Relaxed point defects in Ba5Hf3C2O10 (Pmma)

Each is one defect in a periodic cell, named by the atoms that it adds and removes. Nearby atoms may have rearranged, and its site needn't be the most stable one. Unless it was free, the lattice is the bulk crystal's, which may come from another functional.

One C vacancy (Ba30C11Hf18O60, charge -1, atomic moments summing to 0.5 μB), relaxed in r2SCAN:
119
Lattice="8.3593 -4.1807 0 -8.3593 -8.3614 0 0 0 -19.4297" pbc="T T T"
O 2.087 -10.452 -19.39
Hf -6.27 -8.361 -19.406
O -4.18 -8.361 -19.425
O -0.001 -8.361 -19.423
Hf 2.09 -8.362 -19.407
O 2.089 -6.27 -19.397
O -4.18 -4.182 -19.425
O -0.001 -4.18 -19.424
Hf 2.089 -4.18 -19.409
O 4.178 -4.18 -19.424
O 2.087 -2.09 -19.395
O 0 -0.001 -19.425
O -2.104 -8.366 -17.369
O -2.098 -4.182 -17.373
O 6.26 -4.174 -17.372
Ba 0 -10.45 -17.332
O -6.276 -8.366 -17.306
O 2.083 -8.35 -17.309
Ba -4.198 -6.273 -17.346
Ba 0.002 -6.273 -17.35
Ba 4.163 -6.273 -17.349
O 2.084 -4.177 -17.304
Ba 0.001 -2.085 -17.346
Ba 4.161 -2.083 -17.347
O -2.109 -10.447 -15.3
O -0.01 -8.357 -15.252
O -2.106 -6.271 -15.31
O 6.252 -6.266 -15.315
Hf -2.104 -4.178 -15.254
O -0.005 -4.177 -15.251
O 8.346 -4.174 -15.254
O 2.078 -10.446 -15.217
O -4.205 -8.359 -15.226
Hf -2.1 -8.365 -15.247
Hf 2.068 -8.368 -15.166
O 4.157 -8.357 -15.246
Hf -6.298 -8.343 -15.157
O 2.072 -6.268 -15.179
Hf 2.077 -4.176 -15.176
O 4.157 -4.174 -15.249
Hf 6.255 -4.169 -15.249
O 2.071 -2.082 -15.174
Ba -4.122 -10.425 -13.273
Ba -4.108 -6.272 -13.278
Ba -0.11 -6.27 -13.29
Ba 4.258 -6.275 -13.28
Ba -0.111 -2.078 -13.283
Ba -0.148 -10.456 -13.166
O -2.088 -8.361 -13.23
O -2.102 -4.174 -13.245
O 6.25 -4.181 -13.237
O 2.056 -8.396 -13.082
O -6.336 -8.301 -13.076
O 2.082 -4.173 -13.075
Ba 2.054 -8.414 -10.352
Ba 2.101 -4.161 -10.434
C -4.174 -6.299 -10.33
C 4.122 -6.259 -10.334
C 0.048 -6.246 -10.343
C 0.015 -2.117 -10.328
C 4.062 -2.036 -10.336
Ba -6.437 -8.198 -10.241
C -0.003 -10.453 -9.7
Ba -1.922 -8.529 -9.166
C -4.186 -10.426 -9.088
C -4.062 -6.328 -9.082
C 4.237 -6.278 -9.083
C -0.016 -6.246 -9.09
Ba 6.302 -4.123 -9.059
C -0.052 -2.114 -9.075
Ba -2.102 -4.199 -8.986
Ba 0.148 -10.445 -6.26
O -2.028 -8.419 -6.343
O -2.084 -4.188 -6.344
O 6.297 -4.152 -6.336
O -6.271 -8.36 -6.189
O 2.108 -8.363 -6.181
O 2.1 -4.188 -6.172
Ba -4.234 -6.298 -6.144
Ba 0.11 -6.283 -6.137
Ba 4.1 -6.265 -6.138
Ba 0.109 -2.093 -6.128
Ba 4.11 -2.091 -6.143
Hf -2.062 -8.38 -4.262
Hf 6.291 -4.173 -4.253
O -2.081 -10.458 -4.202
Hf -6.26 -8.359 -4.172
O -4.157 -8.364 -4.191
O 0.012 -8.368 -4.164
Hf 2.103 -8.372 -4.169
O -2.072 -6.28 -4.244
O -4.158 -4.187 -4.169
Hf -2.078 -4.186 -4.243
O 0.004 -4.186 -4.167
Hf 2.103 -4.183 -4.163
O 4.201 -4.186 -4.17
O -2.074 -2.094 -4.24
O 0.008 -0.005 -4.17
O -6.251 -6.276 -4.119
O 2.106 -6.276 -4.104
O 2.105 -2.091 -4.11
Ba -4.162 -10.45 -2.073
Ba -0.002 -10.454 -2.089
O -6.259 -8.358 -2.051
O -2.084 -8.357 -2.112
Ba -4.162 -6.278 -2.072
Ba -0.001 -6.277 -2.072
Ba 4.196 -6.269 -2.07
O -2.085 -4.185 -2.114
O 6.276 -4.192 -2.11
Ba -0.003 -2.089 -2.07
O 2.097 -8.368 -2.047
O 2.095 -4.179 -2.045
O -2.089 -10.452 -0.029
Hf -2.091 -8.363 -0.013
O -2.088 -6.272 -0.024
Hf -2.09 -4.182 -0.01
Hf 6.268 -4.18 -0.012
O -2.09 -2.092 -0.022

One O vacancy (Ba30C12Hf18O59, charge +2), relaxed in r2SCAN:
119
Lattice="8.3593 -4.1807 0 -8.3593 -8.3614 0 0 0 -19.4297" pbc="T T T"
O -0.01 -8.363 -19.426
Hf 2.088 -8.369 -19.427
O -6.273 -6.283 -19.424
O 2.089 -6.272 -19.364
Hf 2.092 -4.175 -19.427
O 4.19 -4.181 -19.425
O 2.091 -2.08 -19.424
Ba -0.051 -10.406 -17.431
O -6.27 -8.362 -17.375
O -2.15 -8.364 -17.394
Ba 0.013 -6.273 -17.379
Ba 4.166 -6.271 -17.382
Ba -4.138 -6.227 -17.434
O -2.09 -4.181 -17.401
O 6.329 -4.18 -17.394
Ba -0.042 -2.136 -17.43
Ba 4.23 -2.138 -17.434
O 2.089 -8.447 -17.304
O 2.09 -4.096 -17.304
Hf -6.27 -8.362 -15.461
O -2.091 -10.453 -15.356
Hf -2.101 -8.361 -15.29
O 0.002 -8.381 -15.294
O -2.087 -6.275 -15.339
O 6.264 -6.269 -15.339
O -4.192 -4.207 -15.273
Hf -2.09 -4.181 -15.309
O 0.011 -4.157 -15.273
O 4.177 -4.162 -15.293
Hf 6.281 -4.183 -15.29
Hf 2.088 -8.379 -15.194
O 2.09 -6.272 -15.23
Hf 2.09 -4.165 -15.194
O -8.305 -8.366 -15.145
O -4.234 -8.358 -15.146
O -6.269 -6.352 -14.994
O 2.091 -2.01 -14.994
Ba -4 -10.528 -13.288
Ba -0.18 -10.376 -13.292
O -2.053 -8.387 -13.274
Ba -0.061 -6.277 -13.327
Ba 4.24 -6.267 -13.324
Ba -3.974 -6.193 -13.275
O -2.09 -4.181 -13.282
O 6.231 -4.157 -13.274
Ba -0.207 -2.169 -13.281
O 2.077 -8.319 -13.097
O 2.102 -4.223 -13.097
Ba 2.097 -8.38 -10.469
Ba 2.087 -4.165 -10.469
C 0.052 -6.268 -10.37
C 4.129 -6.275 -10.37
C 0.084 -10.506 -10.333
C -4.264 -10.403 -10.333
C -4.257 -6.315 -10.322
C 0.077 -2.048 -10.321
C -0.028 -10.496 -9.083
C -4.152 -10.411 -9.083
C -4.138 -6.306 -9.073
C -0.043 -6.257 -9.119
C 4.224 -6.285 -9.118
C -0.042 -2.057 -9.073
Ba -2.047 -8.357 -9.002
Ba -2.093 -4.184 -8.987
Ba 6.221 -4.185 -9.003
Ba -6.265 -8.361 -8.926
O -2.044 -8.374 -6.357
O 6.225 -4.172 -6.358
O -6.27 -8.363 -6.338
O -2.09 -4.182 -6.347
O 2.087 -8.34 -6.177
Ba 4.063 -6.274 -6.151
O 2.095 -4.204 -6.178
Ba 0.045 -10.383 -6.097
Ba 0.117 -6.269 -6.148
Ba -4.224 -6.203 -6.106
Ba 0.046 -2.165 -6.097
Ba 4.136 -2.16 -6.102
Hf -2.096 -8.351 -4.256
Hf 6.277 -4.194 -4.256
O -2.09 -10.453 -4.236
Hf -6.27 -8.363 -4.235
O -4.184 -8.36 -4.244
O -0.013 -8.356 -4.164
Hf 2.085 -8.354 -4.171
O -6.269 -6.281 -4.161
O -2.102 -6.269 -4.241
O -4.172 -4.179 -4.168
Hf -2.089 -4.182 -4.236
O -0.006 -4.187 -4.167
Hf 2.094 -4.191 -4.172
O 4.193 -4.188 -4.165
O -2.079 -2.095 -4.241
O 2.094 -2.083 -4.161
O 0.005 -0.004 -4.244
O 2.091 -6.272 -4.093
Ba -0.022 -10.44 -2.106
O -6.27 -8.363 -2.131
O -2.11 -8.361 -2.136
O 2.083 -8.372 -2.051
Ba -4.172 -6.26 -2.099
Ba -0.004 -6.273 -2.084
Ba 4.184 -6.271 -2.082
O -2.09 -4.182 -2.127
O 2.097 -4.171 -2.052
O 6.29 -4.184 -2.136
Ba -0.008 -2.104 -2.104
Ba 4.202 -2.104 -2.102
Hf -6.269 -8.362 -0.105
Hf -2.104 -8.354 -0.053
Hf -2.09 -4.182 -0.051
Hf 6.283 -4.19 -0.053
O -2.089 -10.453 -0.037
O -8.347 -8.364 -0.039
O -4.192 -8.361 -0.038
O -2.099 -6.271 -0.038
O -4.182 -4.185 -0.008
O 0.002 -4.178 -0.008
O -2.078 -2.093 -0.038

One interstitial Ba atom (Ba31C12Hf18O60, charge +2), loosely relaxed in r2SCAN:
121
Lattice="8.3593 -4.1807 0 -8.3593 -8.3614 0 0 0 -19.4297" pbc="T T T"
O 2.054 -10.452 -19.398
Hf -6.306 -8.359 -19.401
O -4.216 -8.361 -19.412
O -0.03 -8.361 -19.422
Hf 2.061 -8.363 -19.393
O 4.151 -8.362 -19.406
O 2.052 -6.269 -19.393
O 4.134 -4.18 -19.413
O 2.05 -2.092 -19.4
Ba -0.036 -10.451 -17.367
O -2.122 -8.347 -17.378
Ba -4.214 -6.276 -17.379
Ba -0.031 -6.278 -17.384
Ba 4.137 -6.267 -17.389
O -2.114 -4.179 -17.354
O 6.238 -4.198 -17.385
Ba -0.041 -2.086 -17.392
Ba 4.141 -2.089 -17.377
O -6.318 -8.362 -17.314
O 2.068 -8.366 -17.304
O 2.023 -4.178 -17.33
O -2.129 -10.451 -15.339
O -4.228 -8.368 -15.278
Hf -2.122 -8.368 -15.29
O -0.026 -8.367 -15.275
O -2.121 -6.263 -15.303
O 6.233 -6.28 -15.304
Hf -2.127 -4.183 -15.3
Hf 2.047 -4.169 -15.256
O 4.129 -4.175 -15.308
Hf 6.227 -4.172 -15.293
O 8.326 -4.177 -15.271
O 2.055 -10.456 -15.203
Hf -6.314 -8.363 -15.229
Hf 2.053 -8.374 -15.213
O 4.144 -8.366 -15.235
O 2.046 -6.272 -15.221
O -0.042 -4.179 -15.22
O 2.038 -2.087 -15.215
Ba -4.182 -6.347 -13.398
Ba -0.085 -6.333 -13.385
Ba 4.186 -6.22 -13.422
Ba -0.089 -2.026 -13.387
Ba -0.16 -10.456 -13.31
Ba -4.09 -10.427 -13.342
O -2.124 -8.361 -13.274
O 6.216 -4.18 -13.277
O -2.153 -4.183 -13.175
O -6.316 -8.374 -13.095
O 2.026 -8.347 -13.087
O 2.116 -4.185 -13.144
Ba -2.244 -4.178 -10.748
Ba 2.229 -4.185 -10.703
Ba 2.016 -8.392 -10.469
Ba -6.293 -8.329 -10.477
C 4.119 -6.329 -10.415
C -4.237 -6.239 -10.41
C -0.029 -6.122 -10.372
C -0.004 -2.238 -10.382
C -0.004 -10.472 -10.323
C 4.101 -2.054 -10.343
C 0.02 -6.538 -9.19
C -4.122 -6.27 -9.16
C 4.207 -6.254 -9.165
C 0.025 -1.813 -9.203
C -0.107 -10.445 -9.073
C 4.147 -2.094 -9.089
Ba -2.162 -8.389 -8.937
Ba 6.203 -4.152 -8.926
Ba -0.123 -4.174 -7.852
O -2.102 -8.387 -6.307
O -2.038 -4.152 -6.283
O 1.839 -4.18 -6.265
O 6.286 -4.157 -6.319
Ba 4.113 -6.352 -6.163
Ba -4.262 -6.233 -6.158
Ba 0.087 -10.448 -6.083
O 2.065 -8.419 -6.122
O -6.307 -8.298 -6.12
Ba 4.029 -2.054 -6.106
Ba 0.065 -6.675 -5.956
Ba 0.05 -1.695 -5.948
O 4.111 -4.187 -4.275
O -2.18 -10.45 -4.199
Hf -2.146 -8.385 -4.164
O -2.091 -6.287 -4.211
O 6.25 -6.249 -4.2
O -4.175 -4.179 -4.166
Hf -2.075 -4.182 -4.204
Hf 2.014 -4.188 -4.182
Hf 6.179 -4.152 -4.186
O -0.047 -12.47 -4.092
O -4.2 -8.356 -4.143
O -0.028 -8.431 -4.095
Hf 2.126 -8.396 -4.087
Hf -6.258 -8.315 -4.088
O 2.052 -6.282 -4.14
O -0.035 -4.18 -4.105
O 2.044 -2.08 -4.131
O -6.249 -6.267 -4.029
O -2.135 -8.363 -2.092
Ba 4.153 -6.267 -2.054
O -2.13 -4.185 -2.094
O 2.074 -4.185 -2.08
O 6.166 -4.171 -2.109
Ba -0.042 -10.451 -2.033
O -6.285 -8.382 -2.025
O 2.091 -8.336 -2.023
Ba -4.173 -6.264 -2.019
Ba -0.03 -6.279 -2.032
Ba -0.041 -2.083 -2.04
Ba 4.122 -2.099 -2.03
O -2.129 -10.452 -0.011
Hf -2.124 -8.365 0
O -2.121 -6.269 -0.012
O 6.232 -6.271 -0.023
Hf -2.122 -4.178 -0.016
O -0.036 -4.179 -0.01
Hf 2.05 -4.182 0.001
Hf 6.226 -4.179 -0.008
O 8.317 -4.18 -0.014

One interstitial Ba atom (Ba31C12Hf18O60, charge +1, atomic moments summing to 0.4 μB), loosely relaxed in r2SCAN:
121
Lattice="8.3593 -4.1807 0 -8.3593 -8.3614 0 0 0 -19.4297" pbc="T T T"
O 2.054 -10.452 -19.405
Hf -6.305 -8.36 -19.403
O -4.215 -8.361 -19.417
O -0.031 -8.363 -19.418
Hf 2.061 -8.362 -19.396
O 4.151 -8.362 -19.406
O 2.053 -6.269 -19.396
O 4.137 -4.179 -19.413
O 2.053 -2.092 -19.403
Ba -0.036 -10.452 -17.363
O -2.129 -8.349 -17.375
Ba -4.219 -6.276 -17.373
Ba -0.028 -6.277 -17.375
Ba 4.134 -6.266 -17.381
O -2.115 -4.179 -17.352
O 6.241 -4.196 -17.382
Ba -0.038 -2.085 -17.385
Ba 4.139 -2.09 -17.37
O -6.318 -8.361 -17.317
O 2.067 -8.367 -17.31
O 2.023 -4.177 -17.334
O -2.13 -10.451 -15.332
O -4.231 -8.369 -15.273
Hf -2.125 -8.364 -15.278
O -0.032 -8.364 -15.282
O -2.126 -6.263 -15.3
O 6.232 -6.28 -15.301
Hf -2.126 -4.183 -15.286
O 4.13 -4.175 -15.31
Hf 6.226 -4.175 -15.281
O 8.323 -4.179 -15.27
O 2.051 -10.455 -15.213
Hf -6.317 -8.364 -15.217
Hf 2.048 -8.371 -15.206
O 4.141 -8.365 -15.234
O 2.043 -6.272 -15.226
O -0.042 -4.179 -15.222
Hf 2.046 -4.17 -15.248
O 2.034 -2.088 -15.222
Ba -4.196 -6.342 -13.381
Ba 4.18 -6.222 -13.407
Ba -0.151 -10.454 -13.296
Ba -4.101 -10.43 -13.323
O -2.121 -8.359 -13.265
Ba -0.079 -6.329 -13.345
O 6.215 -4.181 -13.268
Ba -0.081 -2.031 -13.345
O -2.145 -4.182 -13.183
O 2.117 -4.186 -13.156
O -6.323 -8.37 -13.105
O 2.004 -8.351 -13.104
Ba -2.239 -4.184 -10.729
Ba 2.192 -4.179 -10.683
Ba 2.004 -8.373 -10.43
Ba -6.314 -8.342 -10.417
C 4.105 -6.341 -10.415
C -4.257 -6.228 -10.408
C -0.012 -10.472 -10.33
C -4.249 -10.412 -10.341
C 0.01 -6.088 -10.31
C 0.023 -2.267 -10.323
C 0.043 -6.615 -9.155
C -4.141 -6.294 -9.159
C 4.212 -6.248 -9.166
C 0.046 -1.737 -9.171
C -0.123 -10.442 -9.08
C 4.164 -2.087 -9.088
Ba -2.143 -8.371 -8.963
Ba 6.212 -4.167 -8.956
Ba -0.179 -4.173 -7.945
O -2.105 -8.38 -6.299
O -2.083 -4.155 -6.275
O 1.825 -4.175 -6.271
O 6.288 -4.164 -6.315
Ba 4.128 -6.359 -6.176
Ba -4.251 -6.233 -6.166
Ba 0.084 -10.45 -6.112
O 2.079 -8.423 -6.129
O -6.298 -8.295 -6.125
Ba 4.046 -2.051 -6.123
Ba 0.079 -6.641 -6.006
Ba 0.064 -1.726 -5.996
O 4.114 -4.187 -4.281
O -2.171 -10.451 -4.196
Hf -2.139 -8.381 -4.178
O -2.086 -6.287 -4.205
O 6.255 -6.251 -4.196
Hf -2.076 -4.183 -4.217
Hf 2.014 -4.188 -4.209
Hf 6.186 -4.157 -4.203
O -0.043 -12.478 -4.107
O -4.197 -8.357 -4.14
O -0.024 -8.424 -4.114
Hf 2.125 -8.394 -4.098
Hf -6.258 -8.319 -4.1
O 2.054 -6.281 -4.148
O -4.177 -4.18 -4.149
O -0.036 -4.18 -4.09
O 2.051 -2.081 -4.138
O -6.253 -6.267 -4.03
O -2.126 -8.363 -2.091
Ba 4.155 -6.266 -2.067
O -2.134 -4.186 -2.089
O 2.078 -4.184 -2.083
O 6.171 -4.172 -2.109
Ba -0.04 -2.086 -2.052
Ba -0.043 -10.452 -2.044
O -6.289 -8.385 -2.029
O 2.083 -8.334 -2.026
Ba -4.171 -6.263 -2.031
Ba -0.029 -6.274 -2.044
Ba 4.127 -2.101 -2.046
O -2.129 -10.452 -0.01
Hf -2.123 -8.364 -0.002
O -2.121 -6.27 -0.008
O 6.232 -6.271 -0.019
Hf -2.122 -4.178 -0.017
O -0.035 -4.179 -0.011
Hf 2.051 -4.181 -0.004
Hf 6.227 -4.18 -0.01
O 8.318 -4.179 -0.014

One interstitial Hf atom (Ba30C12Hf19O60, charge +2), loosely relaxed in r2SCAN:
121
Lattice="8.3593 -4.1807 0 -8.3593 -8.3614 0 0 0 -19.4297" pbc="T T T"
O -6.226 -6.267 -19.425
O 2.125 -6.275 -19.41
O 4.195 -4.178 -19.414
O 2.113 -2.089 -19.416
Ba -4.155 -10.451 -17.407
Ba 0.063 -10.454 -17.433
O -6.232 -8.342 -17.358
O -2.018 -8.284 -17.404
Ba -4.156 -6.317 -17.443
Ba 0.069 -6.298 -17.433
Ba 4.185 -6.218 -17.427
O -2.003 -4.185 -17.381
O 6.322 -4.25 -17.403
Ba 0.061 -2.056 -17.437
O 2.158 -8.363 -17.338
O 2.019 -4.196 -17.323
Hf -2.069 -4.182 -15.459
O -2 -10.447 -15.415
O 4.207 -4.14 -15.356
Hf -6.219 -8.36 -15.273
O -4.115 -8.402 -15.346
Hf -1.982 -8.391 -15.34
O 0.099 -8.366 -15.282
Hf 2.199 -8.373 -15.301
O -8.296 -8.345 -15.306
O -4.095 -4.172 -15.268
Hf 6.351 -4.14 -15.341
O 2.091 -2.089 -15.258
O -6.167 -6.269 -15.206
O 2.152 -6.273 -15.207
O -2.029 -6.235 -15.192
Hf 2.096 -4.166 -15.226
O -2.031 -2.125 -15.202
O -0.028 -4.188 -15.037
Ba -3.978 -6.645 -13.355
Ba 4.372 -5.9 -13.367
Ba -4.038 -10.456 -13.346
Ba -0.023 -10.436 -13.251
O -2.029 -8.429 -13.308
Ba 0.079 -6.401 -13.278
O 6.309 -4.107 -13.312
Ba 0.055 -1.968 -13.324
O -6.191 -8.389 -13.16
O 2.142 -8.341 -13.1
O 2.223 -4.163 -13.132
O -3.147 -4.182 -12.399
Hf 3.496 -8.36 -11.63
Ba -6.257 -8.303 -10.421
Ba 2.09 -4.233 -10.429
C 0.049 -2.077 -10.394
C 4.102 -2.078 -10.407
C 0.014 -10.486 -10.281
C -0.048 -6.226 -10.321
C 3.802 -6.81 -10.103
C -4.558 -5.717 -10.099
C -4.273 -6.564 -9.191
C 4.122 -5.968 -9.203
C -0.106 -2.144 -9.151
C 4.209 -2.132 -9.157
C -0.162 -6.279 -9.07
C -0.084 -10.425 -9.03
Ba -2.171 -8.383 -8.998
Ba -2.212 -4.171 -9.04
Ba 6.27 -4.182 -9.01
Ba 1.852 -8.341 -8.742
O -2.113 -4.191 -6.353
O -2.11 -8.371 -6.342
O 2.108 -8.351 -6.277
O 6.282 -4.171 -6.334
O -6.276 -8.382 -6.193
Ba 4.131 -6.167 -6.154
O 2.079 -4.177 -6.191
Ba 0.108 -2.094 -6.195
Ba 4.065 -2.105 -6.181
Ba 0.018 -10.535 -6.088
Ba -4.23 -6.368 -6.146
Ba 0.007 -6.184 -6.103
Hf -2.08 -8.375 -4.261
Hf -2.111 -4.166 -4.283
O -2.078 -10.457 -4.218
Hf -6.261 -8.374 -4.192
O -4.163 -8.365 -4.183
O 0.01 -8.363 -4.225
Hf 2.102 -8.36 -4.196
O 4.178 -8.359 -4.219
O -6.265 -6.266 -4.163
O -2.089 -6.272 -4.24
O 2.088 -6.277 -4.158
O 6.257 -6.269 -4.246
O -0.016 -4.172 -4.182
Hf 2.086 -4.174 -4.189
O 4.187 -4.183 -4.19
Hf 6.268 -4.186 -4.245
O -0.004 -0.01 -4.165
O 2.095 -2.093 -4.114
Ba -4.155 -10.455 -2.106
Ba 0.013 -10.456 -2.096
O -2.052 -8.362 -2.132
O 2.119 -8.358 -2.096
O -6.242 -8.348 -2.077
Ba -4.153 -6.283 -2.127
Ba 0.009 -6.273 -2.112
Ba 4.191 -6.256 -2.114
O -2.099 -4.178 -2.142
O 2.109 -4.196 -2.068
O 6.267 -4.184 -2.122
Ba 0.008 -2.085 -2.119
Hf -2.051 -8.36 -0.062
Hf -2.064 -4.179 -0.118
Hf 6.293 -4.183 -0.055
O -2.056 -10.451 -0.005
O -8.331 -8.363 -0.028
Hf -6.239 -8.362 -0.038
O -4.143 -8.362 -0.021
O 0.045 -8.359 -0.018
Hf 2.132 -8.364 -0.044
O -2.062 -6.263 -0.047
O -4.143 -4.181 -0.003
O 0.014 -4.18 -0.043
Hf 2.099 -4.177 -0.024
O -2.07 -2.098 -0.04

One interstitial Hf atom (Ba30C12Hf19O60, charge +4), loosely relaxed in r2SCAN:
121
Lattice="8.3593 -4.1807 0 -8.3593 -8.3614 0 0 0 -19.4297" pbc="T T T"
O 2.091 -6.271 -19.403
Ba -0.027 -6.28 -17.456
Ba 4.209 -6.264 -17.452
Ba 0.005 -10.462 -17.423
Ba -4.183 -10.44 -17.418
O -2.069 -8.363 -17.418
Ba -4.186 -6.291 -17.425
O -2.089 -4.182 -17.433
O 6.248 -4.178 -17.418
Ba 0.005 -2.071 -17.427
O -6.269 -8.363 -17.318
O 2.075 -8.405 -17.346
O 2.105 -4.136 -17.346
O -2.087 -10.451 -15.353
Hf 2.08 -8.308 -15.369
O -2.137 -6.271 -15.389
O 2.093 -6.271 -15.36
Hf -2.09 -4.18 -15.377
Hf 2.102 -4.235 -15.371
O -2.04 -2.09 -15.391
O -4.202 -8.372 -15.314
Hf -2.131 -8.392 -15.339
O -8.335 -8.35 -15.315
O 4.161 -8.324 -15.261
O 0.021 -4.22 -15.259
Hf 6.313 -4.149 -15.34
Hf -6.269 -8.362 -15.2
O 0.006 -8.333 -15.225
O 4.175 -4.206 -15.224
O 2.086 -10.397 -15.068
O 2.093 -2.146 -15.064
Ba -0.477 -6.283 -13.417
Ba 4.66 -6.256 -13.427
Ba -4.053 -10.452 -13.294
Ba -0.122 -10.449 -13.291
O -2.169 -8.342 -13.305
Ba -4.155 -6.257 -13.322
O -2.09 -4.182 -13.325
O 6.35 -4.199 -13.306
Ba -0.031 -2.104 -13.321
O -6.27 -8.361 -13.099
O 2.1 -7.811 -12.91
O 2.081 -4.748 -12.899
Hf 2.093 -6.282 -11.801
Ba -6.271 -8.362 -10.534
C 0.031 -10.457 -10.307
C -4.18 -6.281 -10.333
C 0.428 -6.286 -10.337
C 3.764 -6.276 -10.343
C -0.001 -2.084 -10.332
C 4.144 -2.09 -10.307
C -0.023 -6.28 -9.172
C 4.187 -6.264 -9.167
C -0.055 -10.408 -9.055
C -4.127 -6.238 -9.078
C -0.057 -2.128 -9.078
C 4.228 -2.139 -9.055
Ba -2.163 -8.389 -8.975
Ba -2.092 -4.182 -8.965
Ba 6.339 -4.158 -8.975
Ba 2.086 -8.567 -8.802
Ba 2.089 -3.983 -8.807
O -2.112 -8.348 -6.361
O -2.091 -4.183 -6.386
O 6.292 -4.196 -6.361
O 2.088 -8.381 -6.33
O 2.089 -4.165 -6.332
O -6.271 -8.362 -6.173
Ba 0.038 -10.523 -6.071
Ba -4.219 -10.38 -6.067
Ba -4.218 -6.356 -6.071
Ba -0.019 -6.285 -6.064
Ba 4.196 -6.259 -6.059
Ba 0.037 -2.01 -6.075
O -2.089 -10.453 -4.249
O 2.091 -10.439 -4.154
Hf -6.269 -8.362 -4.163
O -4.166 -8.365 -4.16
Hf -2.081 -8.371 -4.218
O 0.007 -8.361 -4.234
Hf 2.094 -8.366 -4.196
O 4.179 -8.359 -4.247
O -2.078 -6.273 -4.246
O 2.088 -6.272 -4.231
O 6.259 -6.272 -4.246
Hf -2.091 -4.182 -4.244
O -0.001 -4.186 -4.247
Hf 2.085 -4.178 -4.197
O 4.171 -4.182 -4.235
Hf 6.258 -4.174 -4.218
O 8.344 -4.179 -4.161
O 2.086 -2.105 -4.155
O -2.09 -4.182 -2.165
Ba 0.001 -10.463 -2.071
Ba -4.181 -10.441 -2.076
O -6.27 -8.362 -2.066
O -2.065 -8.364 -2.147
O 2.096 -8.333 -2.119
Ba -4.173 -6.286 -2.085
Ba -0.011 -6.275 -2.085
Ba 4.19 -6.268 -2.091
O 2.083 -4.21 -2.119
O 6.244 -4.179 -2.147
Ba -0.008 -2.078 -2.083
O -2.091 -10.452 -0.063
Hf -2.086 -8.367 -0.057
Hf 2.091 -8.363 -0.057
O -2.093 -6.272 -0.074
Hf -2.089 -4.182 -0.076
Hf 2.087 -4.181 -0.058
Hf 6.266 -4.176 -0.057
O -2.088 -2.091 -0.074
O 2.092 -10.447 -0.005
Hf -6.27 -8.362 -0.006
O -4.176 -8.364 -0.024
O 0.01 -8.358 -0.04
O 4.176 -8.356 -0.04
O 0.004 -4.186 -0.041
O 4.169 -4.185 -0.04
O 8.356 -4.18 -0.024
O 2.089 -2.097 -0.006
